Relaxed structures from a DFT study of CH2CCH adsorbed on Co/Si-terminated CoSi2(110)

They can include metastable forms and reference structures, such as a clean host or a free molecule. Learned potentials proposed many of the starting structures, and made any amorphous part.

A slab (C3Co30H3Si60), relaxed in rev-vdW-DF2 with the first 54 atoms held:
96
Lattice="11.3475 0 0 -3.7825 10.6985 0 0 0 22.5" pbc="T T F"
Co 0 0 6
Si 6.935 0.446 6
Si 9.456 1.337 6
Co 5.043 1.783 6
Si 0.63 2.229 6
Si 3.152 3.12 6
Co -1.261 3.566 6
Si 5.674 4.012 6
Si 8.195 4.904 6
Co 3.783 5.349 6
Si -0.63 5.795 6
Si 1.891 6.687 6
Co -2.522 7.132 6
Si 4.413 7.578 6
Si 6.935 8.47 6
Co 2.522 8.915 6
Si -1.891 9.361 6
Si 0.63 10.253 6
Si 1.261 0.446 7.891
Co 8.195 0.892 7.891
Si 3.783 1.337 7.891
Si 6.304 2.229 7.891
Co 1.891 2.675 7.891
Si 8.826 3.12 7.891
Si 0 4.012 7.891
Co 6.935 4.458 7.891
Si 2.522 4.904 7.891
Si 5.043 5.795 7.891
Co 0.63 6.241 7.891
Si 7.565 6.687 7.891
Si -1.261 7.578 7.891
Co 5.674 8.024 7.891
Si 1.261 8.47 7.891
Si 3.782 9.361 7.891
Co -0.63 9.807 7.891
Si 6.304 10.253 7.891
Co 0 0 9.783
Si 6.935 0.446 9.783
Si 9.456 1.337 9.783
Co 5.043 1.783 9.783
Si 0.63 2.229 9.783
Si 3.152 3.12 9.783
Co -1.261 3.566 9.783
Si 5.674 4.012 9.783
Si 8.195 4.904 9.783
Co 3.783 5.349 9.783
Si -0.63 5.795 9.783
Si 1.891 6.687 9.783
Co -2.522 7.132 9.783
Si 4.413 7.578 9.783
Si 6.935 8.47 9.783
Co 2.522 8.915 9.783
Si -1.891 9.361 9.783
Si 0.63 10.253 9.783
Co 8.153 0.877 11.608
Co 1.938 2.68 11.598
Si 8.834 3.062 11.637
Si 0.032 3.925 11.637
Co 5.67 8.055 11.647
Co -0.662 9.807 11.634
Si 6.279 10.312 11.65
Si 1.244 0.483 11.678
Si 3.804 1.325 11.699
Si 6.278 2.242 11.708
Co 7.008 4.488 11.714
Si 2.555 4.909 11.695
Si 5.069 5.798 11.691
Co 0.559 6.193 11.746
Si 7.566 6.71 11.681
Si -1.315 7.575 11.745
Si 1.218 8.457 11.692
Si 3.729 9.351 11.71
Co 10.17 3.237 13.494
Si 1.948 6.658 13.502
Si 4.402 7.619 13.527
Si 6.858 8.699 13.516
Si -1.985 9.51 13.53
Co 11.233 0.254 13.558
Si 6.904 0.425 13.552
Co 5.019 1.752 13.566
Si 0.91 2.314 13.646
Si 3.162 3.127 13.553
Si 5.737 3.969 13.578
Si -0.46 5.438 13.638
Co 3.84 5.35 13.557
Co 8.643 7.325 13.622
Co 2.46 8.894 13.567
Si 0.541 10.22 13.567
Si 9.152 1.191 13.687
Si 8.209 4.451 13.772
C -1.424 6.357 14.923
C 8.554 5.908 14.972
H 6.505 6.5 15.374
C 7.553 6.807 15.423
H -1.011 7.065 15.65
H 7.791 7.549 16.192

A slab (C3Co30H3Si60), relaxed in rev-vdW-DF2 with the first 54 atoms held:
96
Lattice="11.3475 0 0 -3.7825 10.6985 0 0 0 22.5" pbc="T T F"
Co 0 0 6
Si 6.935 0.446 6
Si 9.456 1.337 6
Co 5.043 1.783 6
Si 0.63 2.229 6
Si 3.152 3.12 6
Co -1.261 3.566 6
Si 5.674 4.012 6
Si 8.195 4.904 6
Co 3.783 5.349 6
Si -0.63 5.795 6
Si 1.891 6.687 6
Co -2.522 7.132 6
Si 4.413 7.578 6
Si 6.935 8.47 6
Co 2.522 8.915 6
Si -1.891 9.361 6
Si 0.63 10.253 6
Si 1.261 0.446 7.891
Co 8.195 0.892 7.891
Si 3.783 1.337 7.891
Si 6.304 2.229 7.891
Co 1.891 2.675 7.891
Si 8.826 3.12 7.891
Si 0 4.012 7.891
Co 6.935 4.458 7.891
Si 2.522 4.904 7.891
Si 5.043 5.795 7.891
Co 0.63 6.241 7.891
Si 7.565 6.687 7.891
Si -1.261 7.578 7.891
Co 5.674 8.024 7.891
Si 1.261 8.47 7.891
Si 3.782 9.361 7.891
Co -0.63 9.807 7.891
Si 6.304 10.253 7.891
Co 0 0 9.783
Si 6.935 0.446 9.783
Si 9.456 1.337 9.783
Co 5.043 1.783 9.783
Si 0.63 2.229 9.783
Si 3.152 3.12 9.783
Co -1.261 3.566 9.783
Si 5.674 4.012 9.783
Si 8.195 4.904 9.783
Co 3.783 5.349 9.783
Si -0.63 5.795 9.783
Si 1.891 6.687 9.783
Co -2.522 7.132 9.783
Si 4.413 7.578 9.783
Si 6.935 8.47 9.783
Co 2.522 8.915 9.783
Si -1.891 9.361 9.783
Si 0.63 10.253 9.783
Si 1.292 0.361 11.637
Co 0.601 6.243 11.632
Si 7.539 6.746 11.649
Co 5.632 8.01 11.609
Co -0.585 9.814 11.598
Si 6.313 10.195 11.638
Co 8.27 0.923 11.714
Si 3.816 1.343 11.694
Si 6.331 2.23 11.691
Co 1.819 2.627 11.742
Si 8.828 3.143 11.681
Si -0.052 4.01 11.743
Co 6.93 4.489 11.653
Si 2.478 4.889 11.692
Si 4.989 5.785 11.709
Si -1.277 7.615 11.677
Si 1.282 8.459 11.699
Si 3.757 9.375 11.708
Si 3.202 3.087 13.508
Si 5.651 4.045 13.518
Si 8.132 5.135 13.508
Si -0.721 5.945 13.529
Co 7.652 10.369 13.496
Si 6.999 0.403 13.578
Co 5.1 1.781 13.557
Si 0.81 1.87 13.645
Co 9.909 3.761 13.618
Co 3.719 5.326 13.566
Si 1.801 6.654 13.567
Co 8.711 7.386 13.558
Si 4.382 7.556 13.552
Co 2.498 8.885 13.566
Si -1.61 9.445 13.647
Si 0.639 10.256 13.553
Si 6.631 8.324 13.688
Si 9.472 0.886 13.771
C -0.165 2.79 14.924
C 9.813 2.344 14.968
H 7.763 2.941 15.358
C 8.811 3.248 15.411
H 0.249 3.494 15.655
H 9.048 3.989 16.181

A slab (C3Co30H3Si60), relaxed in rev-vdW-DF2 with the first 54 atoms held:
96
Lattice="11.3475 0 0 -3.7825 10.6985 0 0 0 22.5" pbc="T T F"
Co 0 0 6
Si 6.935 0.446 6
Si 9.456 1.337 6
Co 5.043 1.783 6
Si 0.63 2.229 6
Si 3.152 3.12 6
Co -1.261 3.566 6
Si 5.674 4.012 6
Si 8.195 4.904 6
Co 3.783 5.349 6
Si -0.63 5.795 6
Si 1.891 6.687 6
Co -2.522 7.132 6
Si 4.413 7.578 6
Si 6.935 8.47 6
Co 2.522 8.915 6
Si -1.891 9.361 6
Si 0.63 10.253 6
Si 1.261 0.446 7.891
Co 8.195 0.892 7.891
Si 3.783 1.337 7.891
Si 6.304 2.229 7.891
Co 1.891 2.675 7.891
Si 8.826 3.12 7.891
Si 0 4.012 7.891
Co 6.935 4.458 7.891
Si 2.522 4.904 7.891
Si 5.043 5.795 7.891
Co 0.63 6.241 7.891
Si 7.565 6.687 7.891
Si -1.261 7.578 7.891
Co 5.674 8.024 7.891
Si 1.261 8.47 7.891
Si 3.782 9.361 7.891
Co -0.63 9.807 7.891
Si 6.304 10.253 7.891
Co 0 0 9.783
Si 6.935 0.446 9.783
Si 9.456 1.337 9.783
Co 5.043 1.783 9.783
Si 0.63 2.229 9.783
Si 3.152 3.12 9.783
Co -1.261 3.566 9.783
Si 5.674 4.012 9.783
Si 8.195 4.904 9.783
Co 3.783 5.349 9.783
Si -0.63 5.795 9.783
Si 1.891 6.687 9.783
Co -2.522 7.132 9.783
Si 4.413 7.578 9.783
Si 6.935 8.47 9.783
Co 2.522 8.915 9.783
Si -1.891 9.361 9.783
Si 0.63 10.253 9.783
Si 6.325 2.242 11.646
Co 6.944 4.451 11.627
Co 0.607 6.223 11.65
Co 5.681 8 11.644
Si 1.275 0.458 11.664
Co 8.199 0.851 11.704
Si 3.823 1.401 11.728
Co 1.857 2.7 11.707
Si 8.824 3.117 11.689
Si 2.532 4.931 11.697
Si 5.027 5.785 11.692
Si 7.594 6.708 11.683
Si -1.257 7.617 11.682
Si 1.258 8.459 11.677
Si 3.786 9.321 11.657
Co -0.58 9.864 11.666
Si 6.327 10.213 11.653
Si -0.081 4.013 11.754
Co 0.045 0.007 13.518
Si 6.892 0.372 13.541
Si 9.527 1.272 13.49
Si 0.532 2.26 13.542
Si 3.215 3.161 13.479
Si 8.08 5.059 13.538
Si -0.652 5.807 13.537
Si 1.872 6.669 13.536
Si 4.402 7.605 13.522
Si 6.943 8.506 13.503
Co 2.494 8.883 13.523
Si -1.852 9.404 13.537
Co 5.192 1.999 13.609
Si 5.764 4.212 13.622
Co 3.788 5.374 13.594
Co -2.499 7.197 13.563
Si 0.686 10.359 13.557
Co 9.878 3.643 13.703
C 7.097 1.768 14.781
C 8.512 2.17 14.806
C 9.161 3.08 15.664
H 6.609 1.811 15.765
H 10.163 2.858 16.043
H 8.566 3.748 16.297

A slab (C3Co30H3Si60), relaxed in rev-vdW-DF2 with the first 54 atoms held:
96
Lattice="11.3475 0 0 -3.7825 10.6985 0 0 0 22.5" pbc="T T F"
Co 0 0 6
Si 6.935 0.446 6
Si 9.456 1.337 6
Co 5.043 1.783 6
Si 0.63 2.229 6
Si 3.152 3.12 6
Co -1.261 3.566 6
Si 5.674 4.012 6
Si 8.195 4.904 6
Co 3.783 5.349 6
Si -0.63 5.795 6
Si 1.891 6.687 6
Co -2.522 7.132 6
Si 4.413 7.578 6
Si 6.935 8.47 6
Co 2.522 8.915 6
Si -1.891 9.361 6
Si 0.63 10.253 6
Si 1.261 0.446 7.891
Co 8.195 0.892 7.891
Si 3.783 1.337 7.891
Si 6.304 2.229 7.891
Co 1.891 2.675 7.891
Si 8.826 3.12 7.891
Si 0 4.012 7.891
Co 6.935 4.458 7.891
Si 2.522 4.904 7.891
Si 5.043 5.795 7.891
Co 0.63 6.241 7.891
Si 7.565 6.687 7.891
Si -1.261 7.578 7.891
Co 5.674 8.024 7.891
Si 1.261 8.47 7.891
Si 3.782 9.361 7.891
Co -0.63 9.807 7.891
Si 6.304 10.253 7.891
Co 0 0 9.783
Si 6.935 0.446 9.783
Si 9.456 1.337 9.783
Co 5.043 1.783 9.783
Si 0.63 2.229 9.783
Si 3.152 3.12 9.783
Co -1.261 3.566 9.783
Si 5.674 4.012 9.783
Si 8.195 4.904 9.783
Co 3.783 5.349 9.783
Si -0.63 5.795 9.783
Si 1.891 6.687 9.783
Co -2.522 7.132 9.783
Si 4.413 7.578 9.783
Si 6.935 8.47 9.783
Co 2.522 8.915 9.783
Si -1.891 9.361 9.783
Si 0.63 10.253 9.783
Si 1.298 0.414 11.627
Co 6.923 4.442 11.611
Co 0.653 6.26 11.604
Co 5.663 7.991 11.62
Co -0.604 9.787 11.644
Si 6.291 10.191 11.619
Co 8.233 0.939 11.738
Si 3.773 1.344 11.688
Si 6.279 2.236 11.704
Co 1.831 2.682 11.748
Si 8.862 3.18 11.748
Si -0.031 4.05 11.714
Si 2.532 4.921 11.701
Si 5.027 5.768 11.704
Si 7.575 6.674 11.684
Si -1.275 7.567 11.668
Si 1.308 8.478 11.71
Si 3.789 9.368 11.684
Co 7.574 10.628 13.421
Si 6.878 0.437 13.497
Si 3.18 3.147 13.516
Si 4.459 7.603 13.535
Si 6.949 8.421 13.532
Si -1.914 9.305 13.506
Si 0.626 10.251 13.521
Si 9.484 1.226 13.604
Co 5.014 1.786 13.573
Si 0.628 2.096 13.626
Si 5.701 4.031 13.577
Si 8 4.926 13.57
Co 3.786 5.364 13.577
Si -0.483 6.027 13.567
Si 1.882 6.705 13.556
Co 8.847 7.067 13.582
Co 2.558 8.926 13.578
Co -1.287 3.923 13.678
C 9.624 2.419 15.022
C -0.357 2.91 15.058
C -0.113 4.221 15.523
H 0.905 4.616 15.49
H 8.891 2.677 15.793
H -0.773 4.673 16.272

A slab (C3Co30H3Si60), relaxed in rev-vdW-DF2 with the first 54 atoms held:
96
Lattice="11.3475 0 0 -3.7825 10.6985 0 0 0 22.5" pbc="T T F"
Co 0 0 6
Si 6.935 0.446 6
Si 9.456 1.337 6
Co 5.043 1.783 6
Si 0.63 2.229 6
Si 3.152 3.12 6
Co -1.261 3.566 6
Si 5.674 4.012 6
Si 8.195 4.904 6
Co 3.783 5.349 6
Si -0.63 5.795 6
Si 1.891 6.687 6
Co -2.522 7.132 6
Si 4.413 7.578 6
Si 6.935 8.47 6
Co 2.522 8.915 6
Si -1.891 9.361 6
Si 0.63 10.253 6
Si 1.261 0.446 7.891
Co 8.195 0.892 7.891
Si 3.783 1.337 7.891
Si 6.304 2.229 7.891
Co 1.891 2.675 7.891
Si 8.826 3.12 7.891
Si 0 4.012 7.891
Co 6.935 4.458 7.891
Si 2.522 4.904 7.891
Si 5.043 5.795 7.891
Co 0.63 6.241 7.891
Si 7.565 6.687 7.891
Si -1.261 7.578 7.891
Co 5.674 8.024 7.891
Si 1.261 8.47 7.891
Si 3.782 9.361 7.891
Co -0.63 9.807 7.891
Si 6.304 10.253 7.891
Co 0 0 9.783
Si 6.935 0.446 9.783
Si 9.456 1.337 9.783
Co 5.043 1.783 9.783
Si 0.63 2.229 9.783
Si 3.152 3.12 9.783
Co -1.261 3.566 9.783
Si 5.674 4.012 9.783
Si 8.195 4.904 9.783
Co 3.783 5.349 9.783
Si -0.63 5.795 9.783
Si 1.891 6.687 9.783
Co -2.522 7.132 9.783
Si 4.413 7.578 9.783
Si 6.935 8.47 9.783
Co 2.522 8.915 9.783
Si -1.891 9.361 9.783
Si 0.63 10.253 9.783
Co 8.18 0.899 11.649
Co 0.628 6.229 11.606
Si 1.29 0.435 11.658
Si 3.782 1.328 11.683
Si 6.288 2.23 11.69
Co 1.875 2.676 11.658
Si 8.798 3.128 11.658
Si -0.048 4.028 11.699
Co 6.919 4.492 11.676
Si 2.504 4.903 11.667
Si 5.01 5.811 11.695
Si 7.621 6.693 11.721
Si -1.253 7.569 11.694
Co 5.701 8.035 11.667
Si 1.313 8.425 11.711
Si 3.812 9.348 11.683
Co -0.594 9.788 11.667
Si 6.302 10.289 11.676
Co 0.045 0.073 13.517
Si 6.953 0.351 13.54
Si 9.471 1.392 13.528
Si 0.505 2.316 13.5
Si 3.15 3.077 13.535
Si 5.58 3.957 13.487
Co 3.689 5.306 13.541
Si 7.015 8.58 13.465
Si 0.757 10.162 13.511
Co 5.04 1.713 13.554
Co 9.935 3.689 13.554
Si -0.544 5.832 13.578
Si 1.779 6.598 13.611
Co -2.422 7.156 13.633
Co 2.663 8.759 13.563
Si -1.879 9.357 13.553
Si 7.915 4.907 13.743
Si 4.68 7.391 13.664
C 6.251 7.406 14.815
C 7.429 6.447 14.856
C 8.509 6.819 15.69
H 6.035 7.823 15.81
H -2.122 6.073 16.042
H 8.431 7.718 16.311
